Relaxed surfaces of Zn2As2Mg4Te3 (P63/mmc)

Miller indices refer to the conventional cell with roughly a = 4.1 Å, c = 33.9 Å. A slab's termination, or an adsorbate's site, needn't be the most stable one. Unless it was free, the lattice is the bulk crystal's, which may come from another functional.

A (11-21) slab (20 As, 40 Mg, 30 Te and 20 Zn atoms), relaxed in r2SCAN+rVV10 with the first 42 atoms held:
110
Lattice="7.1347 0 0 3.5673 33.9284 0 0 0 24.5041" pbc="T T F"
Zn 5.946 32.839 10.297
Zn 4.756 0.589 10.399
As 2.378 1.468 10.453
Mg 7.135 3.029 10.548
Te 4.756 4.758 10.653
Mg 7.135 6.478 10.757
Te 2.378 8.201 10.862
Mg 7.135 9.924 10.967
Te 4.756 11.644 11.072
Mg 7.135 13.373 11.177
As 2.378 14.933 11.272
Zn 4.756 15.813 11.325
Zn 2.378 17.491 11.427
As 4.756 18.37 11.481
Mg 7.135 19.931 11.576
Te 2.378 21.659 11.681
Mg 7.135 23.38 11.785
Te 4.756 25.102 11.89
Mg 7.135 26.825 11.995
Te 9.513 28.546 12.099
Mg 7.135 30.274 12.205
As 4.756 31.835 12.3
Zn 9.513 32.714 12.353
Zn 1.189 0.464 12.455
As 5.946 1.343 12.508
Mg 3.567 2.904 12.603
Te 1.189 4.633 12.709
Mg 3.567 6.353 12.813
Te 5.946 8.076 12.918
Mg 3.567 9.799 13.023
Te 8.324 11.519 13.127
Mg 3.567 13.248 13.232
As 5.946 14.808 13.327
Zn 8.324 15.688 13.381
Zn 5.946 17.366 13.483
As 8.324 18.245 13.536
Mg 3.567 19.806 13.631
Te 5.946 21.534 13.736
Mg 3.567 23.255 13.841
Te 8.324 24.977 13.946
Mg 3.567 26.7 14.051
Te 5.946 28.421 14.155
As 2.371 15.304 7.054
Te 9.164 21.9 7.186
As 4.875 18.572 7.337
Te 4.921 25.376 7.369
Zn 4.608 16.048 7.628
Te 9.163 28.836 7.608
Zn 2.605 17.626 7.692
Mg 7.026 20.1 7.886
Mg 7.048 23.591 7.967
As 4.799 32.15 8.138
Mg 7.058 27.059 8.173
As 5.836 1.516 8.343
Te 1.416 4.852 8.273
Mg 7.017 30.533 8.442
Te 5.739 8.281 8.51
Zn 9.632 33.003 8.543
Zn 0.977 0.634 8.639
Mg 3.554 3.094 8.76
Te 1.285 11.587 8.799
Mg 3.552 6.577 8.874
Mg 3.205 13.653 9.048
Mg 3.607 10.029 9.115
Zn 8.242 15.77 9.116
Mg 3.407 20.049 9.196
As 5.936 14.907 9.331
Mg 3.492 23.495 9.266
Zn 5.883 17.547 9.39
As 8.261 18.449 9.536
Mg 3.532 26.946 9.562
Te 5.752 21.824 9.702
Te 8.402 25.22 9.846
Mg 3.404 30.409 9.872
Te 5.753 28.647 10.083
As 8.277 31.916 10.312
As 8.288 31.749 14.315
Zn 5.847 32.462 14.403
Zn 4.876 0.415 14.534
As 2.456 1.202 14.506
Mg 3.394 30.057 14.585
Te 4.958 4.499 14.709
Mg 7.349 2.73 14.945
Te 2.33 7.962 14.94
Mg 7.286 13.244 15
Mg 7.241 6.124 15.189
Zn 4.66 15.712 15.177
Zn 2.631 17.463 15.325
Mg 7.063 9.515 15.437
Te 4.939 11.558 15.352
Mg 7.157 19.69 15.416
As 2.287 14.954 15.549
As 4.927 18.063 15.718
Mg 7.115 23.146 15.713
Mg 7.098 26.585 15.904
Mg 7.116 30.106 16.037
Te 9.261 21.358 16.161
Zn 9.68 32.562 16.172
Zn 1.086 0.137 16.26
Te 4.927 24.834 16.303
Mg 3.68 2.627 16.351
As 4.815 31.633 16.534
Mg 3.643 6.076 16.598
Te 9.214 28.323 16.641
As 5.942 1.041 16.722
Mg 2.901 12.789 16.722
Mg 3.646 9.496 16.915
Te 1.535 4.336 17.201
Te 5.766 7.723 17.432
Te 1.311 10.888 17.689

A (20-21) slab (24 As, 48 Mg, 36 Te and 24 Zn atoms), relaxed in r2SCAN+rVV10 with the first 72 atoms held:
132
Lattice="4.1192 0 0 2.0596 67.8255 0 0 0 28.6356" pbc="T T F"
As 2.06 18.316 11.44
Te 4.119 42.024 11.498
Mg 2.06 64.17 11.473
Mg 4.119 2.905 11.819
Te 2.06 25.051 11.794
As 4.119 48.759 11.852
Mg 4.119 6.356 12.001
Zn 4.119 51.318 11.987
As 2.06 31.787 12.149
Mg 4.119 9.803 12.182
Te 4.119 55.488 12.207
Zn 2.06 34.346 12.284
Mg 4.119 13.254 12.364
Te 2.06 38.516 12.504
Te 4.119 62.378 12.57
Mg 4.119 19.815 12.709
Zn 4.119 66.548 12.789
As 2.06 1.281 12.924
Mg 4.119 23.265 12.891
Te 2.06 45.406 12.866
Mg 4.119 26.712 13.073
Zn 2.06 49.576 13.086
As 2.06 52.135 13.221
Te 2.06 8.017 13.279
Mg 4.119 30.163 13.254
As 2.06 14.753 13.634
Mg 4.119 36.724 13.6
Te 2.06 58.87 13.576
Zn 2.06 17.311 13.768
Mg 4.119 40.175 13.782
As 2.06 65.606 13.93
Te 2.06 21.482 13.988
Mg 4.119 43.622 13.963
Zn 4.119 0.339 14.065
Mg 4.119 47.073 14.145
Te 4.119 4.51 14.285
Te 2.06 28.371 14.351
Mg 4.119 53.634 14.491
Te 4.119 11.399 14.648
Zn 2.06 32.542 14.57
As 2.06 35.1 14.705
Mg 4.119 57.084 14.672
Zn 4.119 15.57 14.867
Mg 4.119 60.531 14.854
As 4.119 18.128 15.002
Mg 4.119 63.982 15.036
Te 2.06 41.836 15.06
Mg 2.06 2.718 15.381
Te 4.119 24.864 15.357
As 2.06 48.572 15.415
Zn 2.06 51.13 15.549
Mg 2.06 6.168 15.563
Mg 2.06 9.615 15.744
As 4.119 31.6 15.712
Zn 4.119 34.158 15.846
Te 2.06 55.301 15.769
Mg 2.06 13.066 15.926
Te 4.119 38.329 16.066
Te 2.06 62.19 16.132
Mg 2.06 19.627 16.272
Te 4.119 45.218 16.429
Zn 2.06 66.361 16.352
As 4.119 1.094 16.486
Mg 2.06 23.078 16.454
Mg 2.06 26.525 16.635
Zn 4.119 49.389 16.649
Te 4.119 7.829 16.841
Mg 2.06 29.976 16.817
As 4.119 51.947 16.783
Te 4.119 58.683 17.138
As 4.119 14.565 17.196
Mg 2.06 36.536 17.162
Te 4.119 4.764 7.066
Te 4.119 11.842 7.425
Mg 2.06 3.179 8.343
Mg 2.06 6.294 8.428
Mg 2.06 10.199 8.635
Te 4.119 38.671 8.809
Mg 2.06 13.299 8.856
Te 4.119 45.622 9.163
As 4.119 1.439 9.308
Te 4.119 8.193 9.492
Zn 2.06 66.871 9.698
Te 4.119 59.109 9.816
As 4.119 14.914 9.99
Mg 2.06 37 10.069
Mg 2.06 40.142 10.209
Mg 2.06 44.005 10.423
As 4.119 65.695 10.37
Zn 2.06 0.69 10.531
Mg 2.06 47.127 10.597
Zn 4.119 17.242 10.651
Te 2.06 4.711 10.842
As 4.119 35.274 11.082
Mg 2.06 57.578 11.084
Te 2.06 11.539 11.197
Zn 2.06 15.518 11.296
Mg 2.06 60.574 11.335
Zn 4.119 32.886 11.359
Mg 2.06 53.832 11.395
Zn 4.119 17.374 17.345
Zn 4.119 67.817 17.273
Te 4.119 21.333 17.436
Mg 2.06 40.219 17.354
Mg 2.06 43.276 17.498
As 4.119 65.428 17.548
Mg 2.06 47.018 17.572
Te 4.119 28.159 17.791
Zn 2.06 15.64 17.983
Zn 4.119 32.204 18.104
Mg 2.06 56.728 18.203
As 4.119 34.994 18.268
Mg 2.06 60.55 18.426
As 2.06 17.963 18.649
Mg 2.06 53.544 18.588
Mg 2.06 63.703 18.577
Te 4.119 41.654 18.791
Zn 2.06 33.825 18.943
As 4.119 48.23 18.896
Te 2.06 24.676 19.14
Zn 4.119 51.17 19.193
As 2.06 31.425 19.32
Zn 2.06 49.424 19.599
Te 4.119 55.335 19.56
Mg 4.119 19.593 19.788
Te 4.119 62.037 19.82
Mg 4.119 22.691 19.997
Mg 4.119 26.594 20.211
Mg 4.119 29.708 20.287
As 2.06 51.661 20.457
Te 2.06 21.037 21.212
Te 2.06 28.108 21.568

A (10-15) slab (32 As, 64 Mg, 48 Te and 32 Zn atoms), relaxed in r2SCAN+rVV10 with the first 72 atoms held:
176
Lattice="8.2384 0 0 2.0596 38.2758 0 0 0 27.127" pbc="T T F"
Te 4.119 36.619 11.736
Te 8.238 36.619 11.736
Te 4.119 6.11 11.795
Te 8.238 6.11 11.795
As 2.06 13.734 11.779
As 6.179 13.734 11.779
Te 4.119 21.365 11.766
Te 8.238 21.365 11.766
As 2.06 28.995 11.753
As 6.179 28.995 11.753
Mg 2.06 4.031 12.044
Mg 6.179 4.031 12.044
Mg 2.06 19.283 12.014
Mg 6.179 19.283 12.014
Mg 2.06 34.533 11.981
Mg 6.179 34.533 11.981
Mg 4.119 27.057 12.076
Mg 8.238 27.057 12.076
Te 4.119 1.95 12.292
Te 8.238 1.95 12.292
As 2.06 9.58 12.279
As 6.179 9.58 12.279
Te 4.119 17.204 12.263
Te 8.238 17.204 12.263
Te 2.06 24.971 12.321
Te 6.179 24.971 12.321
As 4.119 32.595 12.305
As 8.238 32.595 12.305
Zn 2.06 31.262 12.947
Zn 6.179 31.262 12.947
Zn 2.06 11.847 13.473
Zn 6.179 11.847 13.473
Mg 4.119 14.564 13.56
Mg 8.238 14.564 13.56
Mg 2.06 22.338 13.622
Mg 6.179 22.338 13.622
Mg 2.06 37.59 13.592
Mg 6.179 37.59 13.592
Mg 2.06 7.088 13.654
Mg 6.179 7.088 13.654
Zn 4.119 9.805 13.741
Zn 8.238 9.805 13.741
Zn 2.06 28.666 14.267
Zn 6.179 28.666 14.267
As 4.119 12.072 14.935
As 8.238 12.072 14.935
Te 2.06 19.702 14.922
Te 6.179 19.702 14.922
As 4.119 27.333 14.909
As 8.238 27.333 14.909
Te 2.06 34.957 14.893
Te 6.179 34.957 14.893
Te 2.06 4.448 14.951
Te 6.179 4.448 14.951
Mg 4.119 32.87 15.138
Mg 8.238 32.87 15.138
Mg 4.119 2.368 15.2
Mg 8.238 2.368 15.2
Mg 4.119 17.621 15.17
Mg 8.238 17.621 15.17
Mg 2.06 25.395 15.232
Mg 6.179 25.395 15.232
Te 2.06 0.287 15.448
Te 6.179 0.287 15.448
As 4.119 7.918 15.435
As 8.238 7.918 15.435
Te 2.06 15.542 15.419
Te 6.179 15.542 15.419
Te 4.119 23.308 15.478
Te 8.238 23.308 15.478
As 2.06 30.933 15.461
As 6.179 30.933 15.461
Zn 0.821 12.82 7.706
Zn 3.293 12.966 7.868
Mg 8.27 2.379 8.003
Mg 2.084 10.284 7.973
Zn 1.864 15.132 7.999
Mg 2.067 25.457 7.988
As 7.754 14.935 8.212
Mg 8.238 17.467 8.223
Te 2.067 38.02 8.348
Te 6.171 38.222 8.344
Te 2.04 7.611 8.351
Te 6.192 7.716 8.378
Te 2.038 22.846 8.397
Te 6.19 22.983 8.372
Zn 6.179 31.884 8.437
Zn 2.061 31.963 8.424
As 4.111 15.235 8.562
As 4.097 30.581 8.551
As 8.262 30.582 8.55
Mg 4.225 5.776 8.924
Mg 4.234 21.039 8.938
Mg 4.276 36.188 8.948
Mg 8.078 36.187 8.946
Te 6.082 3.583 8.977
Te 2.11 3.741 8.998
Mg 8.097 5.683 9.027
Te 6.041 18.798 8.989
Te 2.071 18.99 8.979
Mg 8.061 20.914 9.021
Te 4.209 26.705 8.99
Te 8.158 26.698 8.992
Mg 6.185 28.801 9.069
As 6.179 34.202 9.086
As 2.057 34.287 9.087
As 4.208 11.129 9.195
Mg 2.06 28.671 9.158
As 8.213 11.15 9.259
Zn 4.096 33.034 9.875
Zn 8.261 33.031 9.875
Mg 2.193 0.946 10.286
Mg 6.056 0.915 10.291
Mg 4.199 8.638 10.325
Mg 8.143 8.632 10.328
Zn 8.235 13.531 10.333
Mg 4.236 23.983 10.322
Mg 8.133 23.96 10.329
Zn 4.114 13.465 10.354
Mg 6.047 16.116 10.355
Mg 2.237 16.196 10.537
Zn 6.185 11.449 10.635
Zn 2.107 11.452 10.649
Zn 4.114 30.364 11.06
Zn 8.244 30.364 11.061
Zn 4.124 29.564 16.151
Zn 8.233 29.564 16.151
Zn 6.263 6.906 16.417
Zn 3.974 10.179 16.537
Zn 7.951 10.12 16.702
Mg 1.83 12.989 16.865
Mg 3.98 20.7 16.949
Mg 8.354 20.737 16.94
Mg 4.021 35.937 16.885
Mg 8.335 35.947 16.892
Mg 3.959 5.239 16.959
Mg 6.12 12.879 16.962
Zn 2.016 8.296 17.08
Zn 4.143 26.893 17.34
Zn 8.217 26.896 17.34
Mg 0.653 5.701 17.382
As 1.876 10.593 17.943
As 5.892 10.324 18.148
As 6.182 25.632 18.123
As 2.062 25.72 18.122
Mg 2.053 31.117 18.148
Mg 6.175 31.242 18.057
Mg 6.421 0.7 18.196
Te 0.244 2.816 18.24
Mg 6.247 15.956 18.182
Te 4.02 17.956 18.185
Te 8.3 18.06 18.235
Te 4.026 33.203 18.216
Te 8.317 33.203 18.22
Mg 1.954 0.561 18.29
Te 4.147 2.542 18.266
Mg 1.862 15.856 18.293
Mg 3.962 23.735 18.268
Mg 8.389 23.746 18.271
Zn 4.802 8.11 18.453
As 4.144 29.335 18.66
As 8.216 29.335 18.661
As 6.612 6.498 18.764
As 2.723 6.71 18.765
Te 8.105 13.902 18.82
Zn 2.06 28.035 18.776
Zn 6.18 27.953 18.792
Te 2.052 36.888 18.843
Te 6.213 37.025 18.803
Te 4.045 14.16 18.917
Te 2.053 21.716 18.878
Te 6.167 21.9 18.863
Mg 6.225 4.048 19.017
Mg 3.892 11.493 19.217
Mg 6.111 19.262 19.208
Mg 6.169 34.428 19.244

A (10-15) slab (32 As, 64 Mg, 48 Te and 32 Zn atoms), relaxed in r2SCAN+rVV10 with the first 72 atoms held:
176
Lattice="8.2384 0 0 2.0596 38.2758 0 0 0 27.127" pbc="T T F"
Te 4.119 36.619 11.736
Te 8.238 36.619 11.736
Te 4.119 6.11 11.795
Te 8.238 6.11 11.795
As 2.06 13.734 11.779
As 6.179 13.734 11.779
Te 4.119 21.365 11.766
Te 8.238 21.365 11.766
As 2.06 28.995 11.753
As 6.179 28.995 11.753
Mg 2.06 4.031 12.044
Mg 6.179 4.031 12.044
Mg 2.06 19.283 12.014
Mg 6.179 19.283 12.014
Mg 2.06 34.533 11.981
Mg 6.179 34.533 11.981
Mg 4.119 27.057 12.076
Mg 8.238 27.057 12.076
Te 4.119 1.95 12.292
Te 8.238 1.95 12.292
As 2.06 9.58 12.279
As 6.179 9.58 12.279
Te 4.119 17.204 12.263
Te 8.238 17.204 12.263
Te 2.06 24.971 12.321
Te 6.179 24.971 12.321
As 4.119 32.595 12.305
As 8.238 32.595 12.305
Zn 2.06 31.262 12.947
Zn 6.179 31.262 12.947
Zn 2.06 11.847 13.473
Zn 6.179 11.847 13.473
Mg 4.119 14.564 13.56
Mg 8.238 14.564 13.56
Mg 2.06 22.338 13.622
Mg 6.179 22.338 13.622
Mg 2.06 37.59 13.592
Mg 6.179 37.59 13.592
Mg 2.06 7.088 13.654
Mg 6.179 7.088 13.654
Zn 4.119 9.805 13.741
Zn 8.238 9.805 13.741
Zn 2.06 28.666 14.267
Zn 6.179 28.666 14.267
As 4.119 12.072 14.935
As 8.238 12.072 14.935
Te 2.06 19.702 14.922
Te 6.179 19.702 14.922
As 4.119 27.333 14.909
As 8.238 27.333 14.909
Te 2.06 34.957 14.893
Te 6.179 34.957 14.893
Te 2.06 4.448 14.951
Te 6.179 4.448 14.951
Mg 4.119 32.87 15.138
Mg 8.238 32.87 15.138
Mg 4.119 2.368 15.2
Mg 8.238 2.368 15.2
Mg 4.119 17.621 15.17
Mg 8.238 17.621 15.17
Mg 2.06 25.395 15.232
Mg 6.179 25.395 15.232
Te 2.06 0.287 15.448
Te 6.179 0.287 15.448
As 4.119 7.918 15.435
As 8.238 7.918 15.435
Te 2.06 15.542 15.419
Te 6.179 15.542 15.419
Te 4.119 23.308 15.478
Te 8.238 23.308 15.478
As 2.06 30.933 15.461
As 6.179 30.933 15.461
Zn 0.803 12.83 7.713
Zn 3.282 12.971 7.858
Mg 8.271 2.396 8.001
Mg 2.074 10.282 7.977
Zn 1.856 15.134 8.015
Mg 2.066 25.463 7.982
As 7.738 14.947 8.242
Mg 8.234 17.475 8.232
Te 6.173 38.219 8.333
Te 2.039 7.61 8.355
Te 6.196 7.733 8.39
Te 2.036 22.853 8.4
Te 6.192 22.985 8.366
Zn 6.18 31.881 8.437
Zn 2.06 31.967 8.422
Te 2.068 38.039 8.36
As 4.12 15.234 8.537
As 4.093 30.585 8.545
As 8.265 30.584 8.543
Mg 4.23 5.791 8.923
Mg 4.232 21.045 8.937
Mg 4.275 36.194 8.946
Mg 8.08 36.192 8.943
Te 6.076 3.593 8.971
Te 2.119 3.743 8.997
Mg 8.096 5.692 9.027
Te 6.033 18.808 8.982
Te 2.077 18.991 8.978
Mg 8.059 20.913 9.019
Te 4.213 26.706 8.984
Te 8.153 26.7 8.986
Mg 6.185 28.804 9.066
As 6.179 34.202 9.077
As 2.057 34.292 9.079
As 4.198 11.135 9.191
Mg 2.059 28.668 9.156
As 8.202 11.153 9.257
Zn 4.096 33.042 9.872
Zn 8.26 33.039 9.873
Mg 6.056 0.921 10.286
Mg 2.193 0.953 10.279
Mg 4.194 8.649 10.346
Zn 4.115 13.476 10.348
Zn 8.241 13.527 10.344
Mg 4.236 23.985 10.319
Mg 8.132 23.962 10.326
Mg 8.164 8.638 10.351
Mg 6.042 16.124 10.351
Mg 2.234 16.203 10.537
Zn 2.1 11.453 10.646
Zn 6.173 11.454 10.63
Zn 4.113 30.363 11.057
Zn 8.245 30.363 11.057
Zn 4.125 29.565 16.154
Zn 8.232 29.565 16.155
Zn 6.273 6.894 16.429
Zn 4.025 10.167 16.55
Zn 7.948 10.103 16.722
Mg 1.819 12.978 16.843
Mg 6.129 12.855 16.937
Mg 8.354 20.729 16.944
Mg 4.019 35.938 16.886
Mg 8.338 35.949 16.892
Mg 3.961 5.252 16.962
Zn 2.029 8.283 16.973
Mg 3.984 20.693 16.953
Zn 4.142 26.886 17.342
Zn 8.217 26.888 17.343
Mg 0.682 5.68 17.457
As 1.883 10.541 17.92
As 6.181 25.627 18.13
As 2.061 25.719 18.132
Mg 6.175 31.246 18.06
Mg 6.419 0.705 18.2
As 5.919 10.3 18.166
Mg 6.245 15.939 18.18
Te 4.014 17.944 18.197
Te 8.306 18.045 18.235
Mg 2.054 31.115 18.151
Te 4.023 33.204 18.223
Te 8.321 33.201 18.226
Mg 1.956 0.556 18.292
Te 4.135 2.559 18.266
Te 0.247 2.794 18.258
Mg 1.864 15.837 18.29
Mg 3.964 23.73 18.27
Mg 8.388 23.739 18.273
Zn 4.869 8.058 18.496
As 2.744 6.775 18.745
As 4.147 29.332 18.667
As 8.211 29.33 18.668
As 6.707 6.484 18.771
Te 8.11 13.888 18.817
Zn 6.179 27.949 18.794
Zn 2.06 28.037 18.777
Te 2.05 36.882 18.844
Te 6.217 37.028 18.805
Te 4.045 14.128 18.881
Te 2.055 21.715 18.885
Te 6.168 21.88 18.852
Mg 6.226 4.057 19.02
Mg 3.903 11.465 19.188
Mg 6.114 19.242 19.212
Mg 6.17 34.429 19.247
